Relaxed structures from a DFT study of the etch step (*Ge)GeCl3 → *GeCl + GeCl2(g) (GeCl2 leaving; once the site has reacted with 2 Cl2) on Ge(100)-(2×1), with one Cl on each dimer atom

They can include metastable forms and reference structures, such as a clean host or a free molecule. Learned potentials proposed many of the starting structures, and made any amorphous part.

A slab (Cl10Ge55H16), relaxed in r2SCAN+rVV10 with the first 32 atoms held:
81
Lattice="11.3135 0 0 0 11.3135 0 0 0 27.5" pbc="T T F"
H 3.676 0.848 6.005
H 9.331 0.846 6
H 4.809 1.98 6.005
H 10.467 1.982 6
H 0.846 3.674 6
H 6.505 3.676 6.005
H 1.982 4.811 6
H 7.637 4.809 6.005
H 3.674 6.503 6
H 9.333 6.505 6.005
H 4.811 7.639 6
H 10.465 7.637 6.005
H 0.848 9.333 6.005
H 6.503 9.331 6
H 1.98 10.465 6.005
H 7.639 10.467 6
Ge 2.828 0 6.937
Ge 8.485 0 6.937
Ge 0 2.828 6.937
Ge 5.657 2.828 6.937
Ge 2.828 5.657 6.937
Ge 8.485 5.657 6.937
Ge 0 8.485 6.937
Ge 5.657 8.485 6.937
Ge 1.414 1.414 8.351
Ge 7.071 1.414 8.351
Ge 4.243 4.243 8.351
Ge 9.899 4.243 8.351
Ge 1.414 7.071 8.351
Ge 7.071 7.071 8.351
Ge 4.243 9.899 8.351
Ge 9.899 9.899 8.351
Ge 0.02 5.63 9.724
Ge 8.473 8.499 9.746
Ge 5.662 0.023 9.793
Ge 11.294 0.022 9.762
Ge 2.824 2.829 9.763
Ge 8.498 2.805 9.769
Ge 5.642 5.668 9.753
Ge 2.85 8.458 9.754
Ge 7.071 4.254 11.114
Ge 9.953 7.089 11.059
Ge 1.433 9.907 11.084
Ge 4.279 1.505 11.208
Ge 1.346 4.179 11.185
Ge 4.218 7.022 11.229
Ge 7.075 9.891 11.218
Ge 9.89 1.41 11.257
Ge 8.562 5.647 12.4
Ge 2.84 0.001 12.471
Ge 0.016 8.506 12.469
Ge 2.714 5.599 12.597
Ge 5.643 8.469 12.638
Ge 11.292 2.803 12.75
Ge 5.674 3.001 12.665
Ge 8.476 11.302 12.694
Ge 7.336 7.157 13.828
Ge 1.433 1.246 14.047
Ge 6.999 1.454 14.026
Ge 9.82 4.342 14.046
Ge 1.349 7.092 13.967
Ge 4.212 9.931 13.963
Ge 10.023 9.891 14.022
Ge 3.935 4.151 14.145
Ge 9.091 8.043 15.244
Ge 2.409 8.893 15.203
Ge 5.153 0.447 15.275
Ge 3.281 2.116 15.329
Cl 6.68 5.649 15.258
Ge 10.803 6.208 15.285
Ge 0.634 10.633 15.311
Ge 8.407 2.862 15.427
Cl 3.715 5.527 15.861
Cl 9.963 1.627 16.289
Cl 7.329 3.367 17.227
Cl 3.006 8.446 17.218
Cl 8.349 8.474 17.209
Cl 11.302 5.665 17.3
Cl 5.699 11.206 17.274
Cl 2.749 2.502 17.368
Cl 0.36 10.692 17.452

A slab (Cl10Ge55H16), relaxed in r2SCAN+rVV10 with the first 32 atoms held:
81
Lattice="11.3135 0 0 0 11.3135 0 0 0 27.5" pbc="T T F"
H 3.676 0.848 6.005
H 9.331 0.846 6
H 4.809 1.98 6.005
H 10.467 1.982 6
H 0.846 3.674 6
H 6.505 3.676 6.005
H 1.982 4.81 6
H 7.637 4.809 6.005
H 3.674 6.503 6
H 9.333 6.505 6.005
H 4.81 7.639 6
H 10.465 7.637 6.005
H 0.848 9.333 6.005
H 6.503 9.331 6
H 1.98 10.465 6.005
H 7.639 10.467 6
Ge 2.828 0 6.937
Ge 8.485 0 6.937
Ge 0 2.828 6.937
Ge 5.657 2.828 6.937
Ge 2.828 5.657 6.937
Ge 8.485 5.657 6.937
Ge 0 8.485 6.937
Ge 5.657 8.485 6.937
Ge 1.414 1.414 8.351
Ge 7.071 1.414 8.351
Ge 4.243 4.243 8.351
Ge 9.899 4.243 8.351
Ge 1.414 7.071 8.351
Ge 7.071 7.071 8.351
Ge 4.243 9.899 8.351
Ge 9.899 9.899 8.351
Ge 5.653 5.66 9.748
Ge 8.476 8.491 9.749
Ge 5.652 0.042 9.769
Ge 11.304 0.01 9.753
Ge 2.821 2.839 9.752
Ge 8.51 2.803 9.77
Ge 11.277 5.659 9.768
Ge 2.869 8.443 9.751
Ge 7.07 4.239 11.116
Ge 1.434 9.879 11.065
Ge 9.915 1.402 11.243
Ge 4.254 1.489 11.192
Ge 1.376 4.22 11.162
Ge 4.273 7.035 11.229
Ge 9.833 7.059 11.183
Ge 7.092 9.937 11.152
Ge 0.032 8.475 12.461
Ge 2.837 11.283 12.46
Ge 5.693 2.941 12.626
Ge 2.78 5.599 12.592
Ge 8.386 5.615 12.606
Ge 5.713 8.532 12.576
Ge 0.037 2.804 12.682
Ge 8.511 11.273 12.668
Ge 4.232 9.907 13.94
Ge 1.446 1.249 14.015
Ge 7.031 1.409 13.984
Ge 9.893 4.286 13.999
Ge 1.398 7.079 13.95
Ge 10.062 9.868 14.006
Ge 3.97 4.076 14.103
Ge 7.241 7.323 14.057
Ge 5.19 0.41 15.245
Ge 2.408 8.906 15.198
Ge 3.312 2.057 15.295
Ge 8.4 2.899 15.32
Ge 10.884 6.137 15.255
Ge 9.229 8.012 15.281
Ge 0.634 10.674 15.294
Cl 5.951 7.362 15.808
Cl 3.774 5.322 15.888
Cl 7.045 4.188 16.403
Cl 9.537 1.784 16.755
Cl 2.916 8.42 17.227
Cl 5.778 11.198 17.239
Cl 2.791 2.422 17.341
Cl 0.081 5.563 17.258
Cl 8.799 8.531 17.314
Cl 0.386 10.888 17.419

A slab (Cl10Ge55H16), relaxed in r2SCAN+rVV10 with the first 32 atoms held:
81
Lattice="11.3135 0 0 0 11.3135 0 0 0 27.5" pbc="T T F"
H 3.676 0.848 6.005
H 9.331 0.846 6
H 4.809 1.98 6.005
H 10.467 1.982 6
H 0.846 3.674 6
H 6.505 3.676 6.005
H 1.982 4.811 6
H 7.637 4.809 6.005
H 3.674 6.503 6
H 9.333 6.505 6.005
H 4.811 7.639 6
H 10.465 7.637 6.005
H 0.848 9.333 6.005
H 6.503 9.331 6
H 1.98 10.465 6.005
H 7.639 10.467 6
Ge 2.828 0 6.937
Ge 8.485 0 6.937
Ge 0 2.828 6.937
Ge 5.657 2.828 6.937
Ge 2.828 5.657 6.937
Ge 8.485 5.657 6.937
Ge 0 8.485 6.937
Ge 5.657 8.485 6.937
Ge 1.414 1.414 8.351
Ge 7.071 1.414 8.351
Ge 4.243 4.243 8.351
Ge 9.899 4.243 8.351
Ge 1.414 7.071 8.351
Ge 7.071 7.071 8.351
Ge 4.243 9.899 8.351
Ge 9.899 9.899 8.351
Ge 2.814 2.841 9.745
Ge 5.682 11.294 9.723
Ge 11.292 0.02 9.762
Ge 8.508 2.816 9.769
Ge 5.646 5.672 9.752
Ge 11.29 5.652 9.792
Ge 2.855 8.464 9.754
Ge 8.484 8.49 9.763
Ge 4.224 1.361 11.058
Ge 7.059 4.243 11.113
Ge 1.408 9.882 11.083
Ge 1.422 4.239 11.216
Ge 9.808 7.036 11.207
Ge 4.289 7.094 11.228
Ge 7.133 9.966 11.185
Ge 9.904 1.423 11.257
Ge 5.666 2.753 12.398
Ge -0.001 8.474 12.468
Ge 2.808 11.299 12.469
Ge 2.843 5.669 12.635
Ge 5.712 8.598 12.596
Ge 8.508 0.021 12.748
Ge 0.013 2.839 12.692
Ge 8.312 5.643 12.664
Ge 4.159 3.981 13.826
Ge 1.425 1.295 14.022
Ge 6.972 1.496 14.043
Ge 9.86 4.317 14.021
Ge 1.383 7.103 13.959
Ge 10.066 9.881 14.045
Ge 4.222 9.966 13.966
Ge 7.162 7.381 14.148
Ge 3.274 2.226 15.245
Cl 5.668 4.654 15.247
Ge 2.419 8.907 15.201
Ge 5.108 0.512 15.283
Ge 10.868 6.161 15.273
Ge 9.199 8.034 15.33
Ge 0.681 10.682 15.307
Ge 8.452 2.911 15.422
Cl 5.794 7.621 15.87
Cl 9.687 1.355 16.285
Cl 2.848 2.969 17.211
Cl 7.94 3.99 17.219
Cl 2.862 8.306 17.215
Cl 5.649 0.018 17.3
Cl 0.11 5.606 17.269
Cl 8.823 8.574 17.369
Cl 0.624 10.958 17.448
